Relaxed structures from a DFT study of these cases:
- a single Mo adatom on bare CoSi2(111), ending in a Si-Co-Si trilayer
- a 2-atom Mo cluster on bare CoSi2(111), ending in a Si-Co-Si trilayer
- a 3-atom Mo cluster on bare CoSi2(111), ending in a Si-Co-Si trilayer
- a 4-atom Mo cluster on bare CoSi2(111), ending in a Si-Co-Si trilayer
- a 5-atom Mo cluster on bare CoSi2(111), ending in a Si-Co-Si trilayer
- a 6-atom Mo cluster on bare CoSi2(111), ending in a Si-Co-Si trilayer

They can include metastable forms and reference structures, such as a clean host or a free molecule. Learned potentials proposed many of the starting structures, and made any amorphous part.

A slab (Co27Mo4Si54, net moment 2.5 μB), relaxed in r2SCAN+rVV10 with the first 27 atoms held:
85
Lattice="11.2586 0 0 -5.6293 9.7502 0 0 0 26.1" pbc="T T F"
Si 0 0 2
Si 3.753 0 2
Si 7.506 0 2
Si -1.876 3.25 2
Si 1.876 3.25 2
Si 5.629 3.25 2
Si -3.753 6.5 2
Si 0 6.5 2
Si 3.753 6.5 2
Co 0 2.167 2.766
Co 3.753 2.167 2.766
Co 7.506 2.167 2.766
Co -1.876 5.417 2.766
Co 1.876 5.417 2.766
Co 5.629 5.417 2.766
Co -3.753 8.667 2.766
Co 0 8.667 2.766
Co 3.753 8.667 2.766
Si 1.876 1.083 3.532
Si 5.629 1.083 3.532
Si 9.382 1.083 3.532
Si 0 4.333 3.532
Si 3.753 4.333 3.532
Si 7.506 4.333 3.532
Si -1.876 7.584 3.532
Si 1.876 7.584 3.532
Si 5.629 7.584 3.532
Si 0 2.168 5.028
Si 3.752 2.166 5.019
Si 7.507 2.166 5.019
Si -1.849 5.432 5.029
Si 1.85 5.432 5.029
Si 5.63 5.418 5.019
Si 0 8.635 5.029
Si -3.751 8.666 5.028
Si 3.752 8.666 5.028
Co 1.893 1.093 5.847
Co 5.63 1.06 5.843
Co 9.366 1.093 5.848
Co 3.733 4.345 5.842
Co 7.526 4.345 5.843
Co 5.63 7.564 5.848
Co 0 4.33 5.875
Co -1.879 7.585 5.875
Co 1.879 7.585 5.875
Si 0 0 6.602
Si 5.629 3.25 6.562
Si -1.86 3.246 6.688
Si 1.861 3.246 6.688
Si -3.748 6.516 6.688
Si 0 6.5 6.704
Si 3.748 6.515 6.688
Si -1.887 9.738 6.688
Si 1.888 9.738 6.688
Si 5.63 1.004 8.061
Si 1.87 1.079 8.106
Si 9.389 1.079 8.106
Si 3.685 4.372 8.06
Si 7.575 4.372 8.061
Si 5.63 7.59 8.106
Si 0.001 4.338 8.18
Si -1.871 7.58 8.18
Si 1.872 7.58 8.18
Co 5.63 3.25 8.822
Co 0.001 -0.001 8.883
Co -1.861 3.259 9.046
Co 1.862 3.259 9.046
Co -3.737 6.508 9.046
Co 0.001 6.5 9.021
Co 3.738 6.508 9.046
Co -1.875 9.732 9.046
Co 1.877 9.732 9.046
Si 0.001 2.115 9.549
Si -3.797 8.692 9.549
Si 3.798 8.692 9.549
Si -1.852 5.43 9.752
Si 1.852 5.43 9.754
Si 0.001 8.639 9.752
Si 3.286 1.897 9.976
Si 7.975 1.896 9.976
Si 5.63 5.956 9.976
Mo 5.63 1.483 10.55
Mo 7.16 4.133 10.55
Mo 4.099 4.133 10.551
Mo 5.627 3.252 12.268

A slab (Co27Mo4Si54, net moment 2.4 μB), relaxed in RPBE with the first 27 atoms held:
85
Lattice="11.2586 0 0 -5.6293 9.7502 0 0 0 26.1" pbc="T T F"
Si 0 0 2
Si 3.753 0 2
Si 7.506 0 2
Si -1.876 3.25 2
Si 1.876 3.25 2
Si 5.629 3.25 2
Si -3.753 6.5 2
Si 0 6.5 2
Si 3.753 6.5 2
Co 0 2.167 2.766
Co 3.753 2.167 2.766
Co 7.506 2.167 2.766
Co -1.876 5.417 2.766
Co 1.876 5.417 2.766
Co 5.629 5.417 2.766
Co -3.753 8.667 2.766
Co 0 8.667 2.766
Co 3.753 8.667 2.766
Si 1.876 1.083 3.532
Si 5.629 1.083 3.532
Si 9.382 1.083 3.532
Si 0 4.333 3.532
Si 3.753 4.333 3.532
Si 7.506 4.333 3.532
Si -1.876 7.584 3.532
Si 1.876 7.584 3.532
Si 5.629 7.584 3.532
Si 0.008 2.162 5.058
Si 3.753 2.169 5.061
Si 7.498 2.162 5.058
Si -1.876 5.426 5.058
Si 1.898 5.429 5.05
Si 5.608 5.429 5.05
Si 3.753 8.642 5.051
Si -3.755 8.666 5.061
Si 0.002 8.666 5.061
Co 9.382 1.053 5.908
Co 0.026 4.348 5.908
Co 3.753 4.324 5.93
Co 7.48 4.348 5.908
Co 1.868 7.588 5.93
Co 5.638 7.588 5.93
Co 1.875 1.084 5.957
Co 5.631 1.084 5.957
Co -1.877 7.582 5.957
Si -1.877 3.25 6.573
Si 3.753 0 6.785
Si 1.881 3.261 6.778
Si 5.624 3.261 6.778
Si 0.012 6.499 6.779
Si 3.753 6.5 6.765
Si 7.493 6.499 6.779
Si 1.883 9.74 6.779
Si 5.622 9.74 6.779
Si 9.382 1.015 8.22
Si 1.912 1.063 8.217
Si 5.594 1.063 8.217
Si 0.059 4.368 8.219
Si 7.447 4.368 8.219
Si -1.876 7.624 8.216
Si 3.753 4.319 8.254
Si 1.864 7.591 8.254
Si 5.642 7.591 8.254
Co -1.877 3.249 8.837
Co 3.753 6.5 9.103
Co 0.001 0.004 9.188
Co 3.753 0 9.224
Co 7.505 0.004 9.188
Co 1.873 3.248 9.187
Co 5.633 3.248 9.187
Co -3.749 6.499 9.188
Co -0.004 6.499 9.188
Si 1.905 5.434 9.743
Si 5.6 5.434 9.743
Si 3.753 8.633 9.743
Si -0.233 2.301 9.885
Si 7.738 2.301 9.885
Si -1.877 5.147 9.885
Si 3.753 2.432 10.201
Si -3.983 8.534 10.203
Si 0.229 8.535 10.202
Mo 1.711 1.179 10.736
Mo 5.795 1.18 10.737
Mo -1.877 7.391 10.737
Mo -1.877 9.747 11.728

A slab (Co27Mo4Si54), relaxed in RPBE with the first 27 atoms held:
85
Lattice="11.2586 0 0 -5.6293 9.7502 0 0 0 26.1" pbc="T T F"
Si 0 0 2
Si 3.753 0 2
Si 7.506 0 2
Si -1.876 3.25 2
Si 1.876 3.25 2
Si 5.629 3.25 2
Si -3.753 6.5 2
Si 0 6.5 2
Si 3.753 6.5 2
Co 0 2.167 2.766
Co 3.753 2.167 2.766
Co 7.506 2.167 2.766
Co -1.876 5.417 2.766
Co 1.876 5.417 2.766
Co 5.629 5.417 2.766
Co -3.753 8.667 2.766
Co 0 8.667 2.766
Co 3.753 8.667 2.766
Si 1.876 1.083 3.532
Si 5.629 1.083 3.532
Si 9.382 1.083 3.532
Si 0 4.333 3.532
Si 3.753 4.333 3.532
Si 7.506 4.333 3.532
Si -1.876 7.584 3.532
Si 1.876 7.584 3.532
Si 5.629 7.584 3.532
Si -3.753 8.667 5.045
Si -0.004 2.15 5.059
Si 3.757 2.15 5.059
Si 7.506 2.167 5.057
Si -1.893 5.422 5.059
Si 1.876 5.417 5.062
Si 5.646 5.422 5.059
Si -0.013 8.679 5.059
Si 3.766 8.678 5.059
Co 1.877 1.059 5.915
Co -0.011 4.327 5.91
Co 3.764 4.327 5.91
Co -1.897 7.596 5.915
Co 1.876 7.596 5.91
Co 5.65 7.595 5.915
Co 5.624 1.08 5.955
Co 9.388 1.08 5.955
Co 7.506 4.34 5.955
Si 1.876 3.215 6.723
Si -0.031 6.518 6.723
Si 3.784 6.518 6.723
Si 7.506 0.043 6.788
Si 5.666 3.229 6.788
Si 9.345 3.229 6.788
Si -3.753 6.502 6.802
Si -5.628 9.749 6.801
Si -1.878 9.749 6.802
Si -0.113 4.269 8.159
Si 3.865 4.269 8.159
Si 1.876 7.713 8.159
Si 1.877 1.073 8.255
Si 5.65 1.096 8.307
Si 9.36 1.096 8.308
Si 7.505 4.309 8.307
Si -1.885 7.588 8.255
Si 5.638 7.588 8.255
Si 1.877 5.417 9.047
Co 1.876 3.201 9.09
Co -0.042 6.524 9.09
Co 3.795 6.525 9.09
Co 3.762 0.005 9.155
Co 11.25 0.005 9.155
Co -1.86 3.26 9.216
Co 5.612 3.26 9.216
Co 7.506 6.49 9.155
Co 1.876 9.731 9.216
Si 7.505 2.167 9.806
Si -3.753 8.667 9.754
Si 0 2.099 9.977
Si 3.752 2.1 9.976
Si -1.934 5.451 9.977
Si 5.686 5.451 9.976
Si -0.059 8.7 9.978
Si 3.811 8.701 9.977
Mo 0.372 4.548 10.793
Mo 3.378 4.55 10.796
Mo 1.877 7.155 10.793
Mo 1.879 5.415 12.549

A slab (Co27Mo5Si54, net moment 1.8 μB), relaxed in r2SCAN+rVV10 with the first 27 atoms held:
86
Lattice="11.2586 0 0 -5.6293 9.7502 0 0 0 26.1" pbc="T T F"
Si 0 0 2
Si 3.753 0 2
Si 7.506 0 2
Si -1.876 3.25 2
Si 1.876 3.25 2
Si 5.629 3.25 2
Si -3.753 6.5 2
Si 0 6.5 2
Si 3.753 6.5 2
Co 0 2.167 2.766
Co 3.753 2.167 2.766
Co 7.506 2.167 2.766
Co -1.876 5.417 2.766
Co 1.876 5.417 2.766
Co 5.629 5.417 2.766
Co -3.753 8.667 2.766
Co 0 8.667 2.766
Co 3.753 8.667 2.766
Si 1.876 1.083 3.532
Si 5.629 1.083 3.532
Si 9.382 1.083 3.532
Si 0 4.333 3.532
Si 3.753 4.333 3.532
Si 7.506 4.333 3.532
Si -1.876 7.584 3.532
Si 1.876 7.584 3.532
Si 5.629 7.584 3.532
Si -0.008 2.171 5.039
Si 3.755 2.175 5.039
Si 7.496 2.174 5.035
Si -1.884 5.421 5.032
Si 1.882 5.416 5.035
Si 5.618 5.42 5.032
Si -3.76 8.668 5.045
Si -0.012 8.679 5.035
Si 3.761 8.671 5.036
Co 1.869 1.089 5.831
Co -0.002 4.34 5.831
Co 1.877 7.595 5.841
Co 5.625 1.09 5.864
Co 9.375 1.084 5.854
Co 3.753 4.343 5.868
Co 7.49 4.347 5.853
Co -1.885 7.583 5.854
Co 5.621 7.573 5.868
Si 3.743 0.009 6.63
Si 11.252 0.006 6.6
Si 1.87 3.245 6.622
Si -1.875 3.25 6.62
Si -0.008 6.507 6.613
Si 3.746 6.497 6.646
Si 7.493 0.035 6.651
Si 5.603 3.24 6.669
Si -3.756 6.523 6.664
Si 7.476 4.311 8.046
Si 1.88 7.663 8.029
Si 1.879 1.084 8.115
Si 9.349 1.118 8.142
Si -0.003 4.329 8.087
Si 3.769 4.316 8.145
Si -1.875 7.587 8.128
Si 5.633 1.108 8.159
Si 5.628 7.558 8.15
Co 11.247 0.003 8.885
Co 0.045 6.531 8.94
Co -1.883 9.749 8.942
Co 7.491 0.033 9.015
Co 1.867 3.227 8.958
Co -1.886 3.292 8.966
Co 5.621 3.257 9.046
Co 3.714 6.515 8.996
Co 7.508 6.482 9.03
Si -3.77 8.688 9.513
Si -0.02 2.131 9.639
Si 3.732 2.146 9.575
Si 1.903 5.262 9.695
Si -1.744 5.542 9.709
Si 5.473 5.49 9.75
Si 3.846 8.763 9.7
Si 7.502 2.049 9.831
Si -0.136 8.766 9.796
Mo 7.503 4.382 10.492
Mo 1.857 7.544 10.468
Mo -1.257 3.598 11.326
Mo 1.093 3.625 11.43
Mo 0.075 5.741 11.446

A slab (Co27Mo5Si54, net moment 0.3 μB), relaxed in r2SCAN+rVV10 with the first 27 atoms held:
86
Lattice="11.2586 0 0 -5.6293 9.7502 0 0 0 26.1" pbc="T T F"
Si 0 0 2
Si 3.753 0 2
Si 7.506 0 2
Si -1.876 3.25 2
Si 1.876 3.25 2
Si 5.629 3.25 2
Si -3.753 6.5 2
Si 0 6.5 2
Si 3.753 6.5 2
Co 0 2.167 2.766
Co 3.753 2.167 2.766
Co 7.506 2.167 2.766
Co -1.876 5.417 2.766
Co 1.876 5.417 2.766
Co 5.629 5.417 2.766
Co -3.753 8.667 2.766
Co 0 8.667 2.766
Co 3.753 8.667 2.766
Si 1.876 1.083 3.532
Si 5.629 1.083 3.532
Si 9.382 1.083 3.532
Si 0 4.333 3.532
Si 3.753 4.333 3.532
Si 7.506 4.333 3.532
Si -1.876 7.584 3.532
Si 1.876 7.584 3.532
Si 5.629 7.584 3.532
Si 0.009 2.14 5.032
Si 7.483 2.143 5.023
Si 3.743 2.178 5.043
Si -1.88 5.418 5.041
Si 5.608 5.445 5.037
Si 1.914 5.454 5.041
Si -3.761 8.687 5.036
Si 0.001 8.672 5.034
Si 3.769 8.653 5.024
Co 9.366 1.056 5.84
Co 0.043 4.324 5.816
Co 7.466 4.315 5.833
Co -1.887 7.584 5.83
Co 1.866 1.096 5.896
Co 5.615 1.076 5.869
Co 3.749 4.358 5.877
Co 1.903 7.612 5.852
Co 5.633 7.607 5.869
Si 9.38 3.247 6.492
Si 0.028 6.524 6.575
Si 7.478 6.507 6.636
Si 0.01 0.002 6.689
Si 3.732 0.01 6.66
Si 7.472 0.006 6.673
Si 5.581 3.233 6.659
Si 1.919 3.25 6.686
Si 3.771 6.525 6.682
Si 9.393 1.043 8.04
Si 7.46 4.302 8.038
Si 5.585 1.065 8.133
Si 0.119 4.374 8.052
Si -1.888 7.627 8.05
Si 1.92 7.639 8.143
Si 1.867 1.085 8.191
Si 3.785 4.364 8.182
Si 5.66 7.635 8.172
Co -1.742 3.259 8.726
Co 0.034 6.529 8.871
Co 5.604 3.232 9.023
Co 7.488 6.492 8.971
Co 3.799 6.557 9.007
Co -1.901 9.701 9.018
Co -0.011 0.046 9.063
Co 7.482 0.039 9.064
Co 1.898 3.327 9.057
Si -1.917 5.377 9.192
Si 3.731 2.14 9.547
Si 5.62 5.43 9.715
Si 1.987 5.519 9.739
Si -3.802 8.667 9.731
Si 0.044 8.711 9.664
Si 3.754 8.699 9.723
Si 0.22 2.15 9.877
Si 6.787 1.806 10.234
Mo 9.184 1.519 10.407
Mo 7.718 3.99 10.45
Mo -0.178 4.603 10.656
Mo -1.7 7.285 10.657
Mo 0.517 6.789 11.411

A slab (Co27Mo5Si54, net moment 0.4 μB), relaxed in r2SCAN+rVV10 with the first 27 atoms held:
86
Lattice="11.2586 0 0 -5.6293 9.7502 0 0 0 26.1" pbc="T T F"
Si 0 0 2
Si 3.753 0 2
Si 7.506 0 2
Si -1.876 3.25 2
Si 1.876 3.25 2
Si 5.629 3.25 2
Si -3.753 6.5 2
Si 0 6.5 2
Si 3.753 6.5 2
Co 0 2.167 2.766
Co 3.753 2.167 2.766
Co 7.506 2.167 2.766
Co -1.876 5.417 2.766
Co 1.876 5.417 2.766
Co 5.629 5.417 2.766
Co -3.753 8.667 2.766
Co 0 8.667 2.766
Co 3.753 8.667 2.766
Si 1.876 1.083 3.532
Si 5.629 1.083 3.532
Si 9.382 1.083 3.532
Si 0 4.333 3.532
Si 3.753 4.333 3.532
Si 7.506 4.333 3.532
Si -1.876 7.584 3.532
Si 1.876 7.584 3.532
Si 5.629 7.584 3.532
Si 0.001 2.177 5.033
Si 3.768 2.166 5.03
Si 7.493 2.166 5.03
Si -1.868 5.425 5.024
Si 1.871 5.425 5.024
Si 5.63 5.415 5.033
Si -3.749 8.668 5.025
Si 0.001 8.658 5.03
Si 3.75 8.668 5.025
Co 3.751 4.33 5.843
Co 7.51 4.33 5.844
Co 5.63 7.582 5.831
Co 1.889 1.092 5.863
Co 5.63 1.071 5.873
Co 9.371 1.092 5.863
Co 0.001 4.336 5.858
Co -1.884 7.59 5.853
Co 1.886 7.59 5.852
Si 5.63 3.254 6.597
Si 3.756 6.489 6.643
Si 7.505 6.489 6.643
Si 5.63 9.736 6.627
Si -1.871 3.28 6.664
Si 1.873 3.28 6.664
Si 0.001 6.508 6.656
Si -1.867 9.737 6.679
Si 1.868 9.737 6.679
Si 1.867 1.116 8.067
Si 9.392 1.119 8.068
Si 3.734 4.321 8.123
Si 7.528 4.322 8.123
Si 0.001 4.361 8.136
Si -1.877 7.587 8.128
Si 1.879 7.587 8.127
Si 5.63 7.57 8.091
Si 5.63 1.023 8.159
Co 5.632 3.22 8.877
Co -5.629 9.749 8.935
Co 3.724 0.001 9.031
Co 7.536 -0.001 9.031
Co -1.881 3.29 9.012
Co 1.884 3.288 9.011
Co 0.002 6.521 8.959
Co 3.764 6.459 8.982
Co 7.497 6.46 8.982
Si 5.63 5.324 9.647
Si -1.85 5.462 9.59
Si 1.853 5.46 9.587
Si 0 8.655 9.568
Si 3.853 2.237 9.734
Si 7.411 2.235 9.731
Si -3.756 8.537 9.687
Si 3.755 8.534 9.691
Si 0.002 2.55 9.942
Mo 1.847 1.071 10.514
Mo 9.417 1.068 10.513
Mo 4.513 6.796 11.406
Mo 6.752 6.794 11.402
Mo 5.632 9.011 11.39

A slab (Co27Mo5Si54, net moment 0.9 μB), relaxed in r2SCAN+rVV10 with the first 27 atoms held:
86
Lattice="11.2586 0 0 -5.6293 9.7502 0 0 0 26.1" pbc="T T F"
Si 0 0 2
Si 3.753 0 2
Si 7.506 0 2
Si -1.876 3.25 2
Si 1.876 3.25 2
Si 5.629 3.25 2
Si -3.753 6.5 2
Si 0 6.5 2
Si 3.753 6.5 2
Co 0 2.167 2.766
Co 3.753 2.167 2.766
Co 7.506 2.167 2.766
Co -1.876 5.417 2.766
Co 1.876 5.417 2.766
Co 5.629 5.417 2.766
Co -3.753 8.667 2.766
Co 0 8.667 2.766
Co 3.753 8.667 2.766
Si 1.876 1.083 3.532
Si 5.629 1.083 3.532
Si 9.382 1.083 3.532
Si 0 4.333 3.532
Si 3.753 4.333 3.532
Si 7.506 4.333 3.532
Si -1.876 7.584 3.532
Si 1.876 7.584 3.532
Si 5.629 7.584 3.532
Si -0.001 2.167 5.03
Si 3.759 2.174 5.029
Si 7.499 2.17 5.028
Si -1.88 5.418 5.025
Si 1.884 5.414 5.026
Si 5.62 5.419 5.024
Si -3.756 8.662 5.034
Si -0.009 8.676 5.029
Si 3.765 8.67 5.028
Co 1.875 1.084 5.832
Co 0.004 4.336 5.834
Co 1.884 7.59 5.842
Co 5.629 1.086 5.866
Co 9.382 1.082 5.858
Co 3.755 4.34 5.869
Co 7.494 4.343 5.853
Co -1.88 7.579 5.86
Co 5.625 7.57 5.873
Si 0.003 0 6.617
Si 3.749 0.003 6.646
Si -1.866 3.246 6.632
Si 1.878 3.238 6.633
Si 0 6.504 6.623
Si 7.5 0.031 6.659
Si 5.609 3.234 6.676
Si -3.748 6.517 6.676
Si 3.755 6.491 6.659
Si 7.484 4.303 8.046
Si 1.887 7.663 8.029
Si 1.882 1.075 8.113
Si 9.354 1.116 8.142
Si 0.004 4.326 8.089
Si 3.771 4.312 8.144
Si -1.87 7.581 8.131
Si 5.637 1.103 8.158
Si 5.63 7.551 8.155
Co 0.056 6.53 8.947
Co 5.624 9.746 8.896
Co 7.497 0.027 9.018
Co 1.872 3.217 8.962
Co -1.88 3.29 8.976
Co 5.627 3.253 9.048
Co 3.716 6.509 9.004
Co 7.513 6.472 9.041
Co -1.881 9.742 8.954
Si -3.763 8.675 9.525
Si -0.013 2.122 9.647
Si 3.743 2.139 9.576
Si 1.915 5.25 9.704
Si -1.733 5.534 9.712
Si 3.853 8.756 9.714
Si 7.506 2.05 9.823
Si 5.475 5.48 9.759
Si -0.127 8.767 9.803
Mo 7.508 4.382 10.504
Mo 1.861 7.535 10.472
Mo -1.244 3.588 11.336
Mo 1.1 3.608 11.438
Mo 0.085 5.73 11.449

A slab (Co27Mo5Si54, net moment 1.1 μB), relaxed in r2SCAN+rVV10 with the first 27 atoms held:
86
Lattice="11.2586 0 0 -5.6293 9.7502 0 0 0 26.1" pbc="T T F"
Si 0 0 2
Si 3.753 0 2
Si 7.506 0 2
Si -1.876 3.25 2
Si 1.876 3.25 2
Si 5.629 3.25 2
Si -3.753 6.5 2
Si 0 6.5 2
Si 3.753 6.5 2
Co 0 2.167 2.766
Co 3.753 2.167 2.766
Co 7.506 2.167 2.766
Co -1.876 5.417 2.766
Co 1.876 5.417 2.766
Co 5.629 5.417 2.766
Co -3.753 8.667 2.766
Co 0 8.667 2.766
Co 3.753 8.667 2.766
Si 1.876 1.083 3.532
Si 5.629 1.083 3.532
Si 9.382 1.083 3.532
Si 0 4.333 3.532
Si 3.753 4.333 3.532
Si 7.506 4.333 3.532
Si -1.876 7.584 3.532
Si 1.876 7.584 3.532
Si 5.629 7.584 3.532
Si 0.01 2.183 5.026
Si 3.752 2.171 5.02
Si 7.495 2.183 5.026
Si -1.877 5.418 5.033
Si 1.867 5.403 5.029
Si 5.638 5.403 5.028
Si -3.731 8.681 5.027
Si -0.022 8.681 5.028
Si 3.752 8.673 5.027
Co 9.382 1.104 5.837
Co 3.752 4.319 5.847
Co 1.855 7.577 5.818
Co 5.65 7.577 5.817
Co 1.89 1.102 5.851
Co 5.614 1.103 5.851
Co 0.01 4.33 5.895
Co 7.495 4.331 5.895
Co -1.877 7.588 5.874
Si 0.027 0.009 6.594
Si 7.479 0.01 6.594
Si 3.753 6.479 6.568
Si 3.753 0.002 6.673
Si -1.877 3.292 6.672
Si 1.88 3.252 6.681
Si 5.625 3.252 6.681
Si -3.722 6.482 6.667
Si -0.032 6.482 6.667
Si 9.381 1.22 8.04
Si 1.772 7.551 8.022
Si 5.732 7.551 8.022
Si 1.874 1.08 8.145
Si 5.63 1.08 8.145
Si 3.752 4.33 8.126
Si -0.023 4.336 8.196
Si 7.527 4.336 8.196
Si -1.877 7.574 8.177
Co 0.009 0.015 8.912
Co 7.496 0.015 8.912
Co 3.752 6.526 8.887
Si 3.752 8.69 8.939
Co 1.884 3.25 9.003
Co 5.622 3.25 9.003
Co 9.382 3.24 9.049
Co 0.023 6.519 9.027
Co 7.482 6.519 9.027
Co -1.877 9.746 8.974
Si 3.753 2.142 9.548
Si -1.877 5.436 9.589
Si 1.809 5.346 9.741
Si 5.695 5.347 9.741
Si -3.695 8.708 9.723
Si -0.057 8.708 9.722
Si 0.044 2.19 9.769
Si 7.461 2.19 9.77
Mo 9.382 0.702 10.613
Mo 2.232 7.755 10.653
Mo 5.273 7.757 10.653
Mo 3.752 5.804 11.263
Mo 3.753 8.486 12.378

A slab (Co27Mo5Si54), relaxed in r2SCAN+rVV10 with the first 27 atoms held:
86
Lattice="11.2586 0 0 -5.6293 9.7502 0 0 0 26.1" pbc="T T F"
Si 0 0 2
Si 3.753 0 2
Si 7.506 0 2
Si -1.876 3.25 2
Si 1.876 3.25 2
Si 5.629 3.25 2
Si -3.753 6.5 2
Si 0 6.5 2
Si 3.753 6.5 2
Co 0 2.167 2.766
Co 3.753 2.167 2.766
Co 7.506 2.167 2.766
Co -1.876 5.417 2.766
Co 1.876 5.417 2.766
Co 5.629 5.417 2.766
Co -3.753 8.667 2.766
Co 0 8.667 2.766
Co 3.753 8.667 2.766
Si 1.876 1.083 3.532
Si 5.629 1.083 3.532
Si 9.382 1.083 3.532
Si 0 4.333 3.532
Si 3.753 4.333 3.532
Si 7.506 4.333 3.532
Si -1.876 7.584 3.532
Si 1.876 7.584 3.532
Si 5.629 7.584 3.532
Si 0.001 2.177 5.031
Si 3.776 2.159 5.029
Si 7.488 2.158 5.028
Si -1.877 5.426 5.038
Si 1.891 5.435 5.03
Si 5.646 5.381 5.011
Si -3.757 8.66 5.031
Si 0.022 8.686 5.033
Si 3.754 8.671 5.028
Co 1.887 1.086 5.841
Co 9.378 1.102 5.838
Co 3.77 4.324 5.847
Co 5.622 7.53 5.821
Co -1.87 7.623 5.842
Co 5.626 1.079 5.91
Co 7.5 4.306 5.87
Co 0.012 4.352 5.851
Co 1.897 7.6 5.873
Si 1.871 3.251 6.644
Si -3.73 6.493 6.58
Si -0.001 6.532 6.624
Si 5.629 9.709 6.564
Si 3.745 0.017 6.702
Si 7.51 0.007 6.711
Si 5.645 3.227 6.703
Si -1.858 3.275 6.667
Si 3.741 6.496 6.659
Si 3.752 4.309 8.027
Si 1.788 1.098 8.068
Si 9.426 1.1 8.059
Si 0.052 4.367 8.103
Si 5.606 7.504 8.09
Si -1.854 7.648 8.126
Si 5.633 1.087 8.213
Si 7.497 4.266 8.16
Si 1.905 7.608 8.158
Co -3.689 6.469 8.844
Co 5.593 9.614 8.813
Co 0.017 6.563 8.921
Co -1.845 3.303 9.01
Co 1.935 3.262 9.005
Co 3.735 6.433 9.026
Co 7.56 0.033 9.061
Co 3.677 0.052 9.071
Co 5.598 3.224 9.122
Si -1.831 5.471 9.474
Si -0.003 8.699 9.556
Si 7.526 2.202 9.714
Si 5.865 5.528 9.742
Si -3.796 8.491 9.663
Si 3.695 8.511 9.702
Si 1.632 5.469 9.919
Si 3.85 2.004 10.103
Si -0.007 3.035 10.223
Mo 9.772 1.069 10.529
Mo 3.835 4.431 10.461
Mo 1.488 1.043 10.555
Mo 5.569 9.043 11.329
Mo 2.005 3.365 11.582

A slab (Co27Mo5Si54), relaxed in RPBE with the first 27 atoms held:
86
Lattice="11.2586 0 0 -5.6293 9.7502 0 0 0 26.1" pbc="T T F"
Si 0 0 2
Si 3.753 0 2
Si 7.506 0 2
Si -1.876 3.25 2
Si 1.876 3.25 2
Si 5.629 3.25 2
Si -3.753 6.5 2
Si 0 6.5 2
Si 3.753 6.5 2
Co 0 2.167 2.766
Co 3.753 2.167 2.766
Co 7.506 2.167 2.766
Co -1.876 5.417 2.766
Co 1.876 5.417 2.766
Co 5.629 5.417 2.766
Co -3.753 8.667 2.766
Co 0 8.667 2.766
Co 3.753 8.667 2.766
Si 1.876 1.083 3.532
Si 5.629 1.083 3.532
Si 9.382 1.083 3.532
Si 0 4.333 3.532
Si 3.753 4.333 3.532
Si 7.506 4.333 3.532
Si -1.876 7.584 3.532
Si 1.876 7.584 3.532
Si 5.629 7.584 3.532
Si 0 2.181 5.063
Si 3.768 2.162 5.064
Si 7.49 2.162 5.064
Si -1.874 5.43 5.054
Si 1.874 5.43 5.054
Si 5.629 5.405 5.059
Si -3.755 8.67 5.06
Si 0 8.652 5.055
Si 3.755 8.67 5.06
Co 1.879 1.097 5.943
Co 5.629 1.055 5.945
Co 9.379 1.097 5.943
Co 0 4.346 5.921
Co 3.749 4.33 5.908
Co 7.51 4.33 5.908
Co -1.89 7.596 5.926
Co 1.89 7.596 5.926
Co 5.629 7.566 5.904
Si 5.629 3.24 6.72
Si 5.629 9.72 6.743
Si -1.871 3.281 6.771
Si 1.871 3.281 6.771
Si 0 6.525 6.76
Si 3.753 6.484 6.764
Si 7.506 6.484 6.764
Si -1.879 9.746 6.8
Si 1.879 9.746 6.8
Si 1.852 1.113 8.203
Si 9.406 1.114 8.203
Si 3.744 4.311 8.228
Si 7.515 4.311 8.228
Si 0 4.375 8.231
Si 5.629 7.545 8.217
Si -1.894 7.596 8.246
Si 1.894 7.596 8.245
Si 5.629 1.022 8.279
Co 5.629 3.208 9.043
Co 0 6.539 9.105
Co 5.629 9.687 9.075
Co 3.71 0.002 9.197
Co 7.548 0.002 9.197
Co -1.885 3.315 9.164
Co 1.884 3.315 9.164
Co 3.769 6.443 9.155
Co 7.489 6.443 9.155
Si -1.839 5.48 9.781
Si 1.839 5.48 9.781
Si 0 8.67 9.762
Si 3.834 2.216 9.928
Si 7.425 2.216 9.927
Si 5.629 5.29 9.884
Si -3.742 8.53 9.929
Si 3.741 8.53 9.929
Si 0 2.769 10.239
Mo 1.724 1.109 10.691
Mo 9.534 1.109 10.691
Mo 4.496 6.767 11.634
Mo 6.763 6.766 11.634
Mo 5.629 9.01 11.646
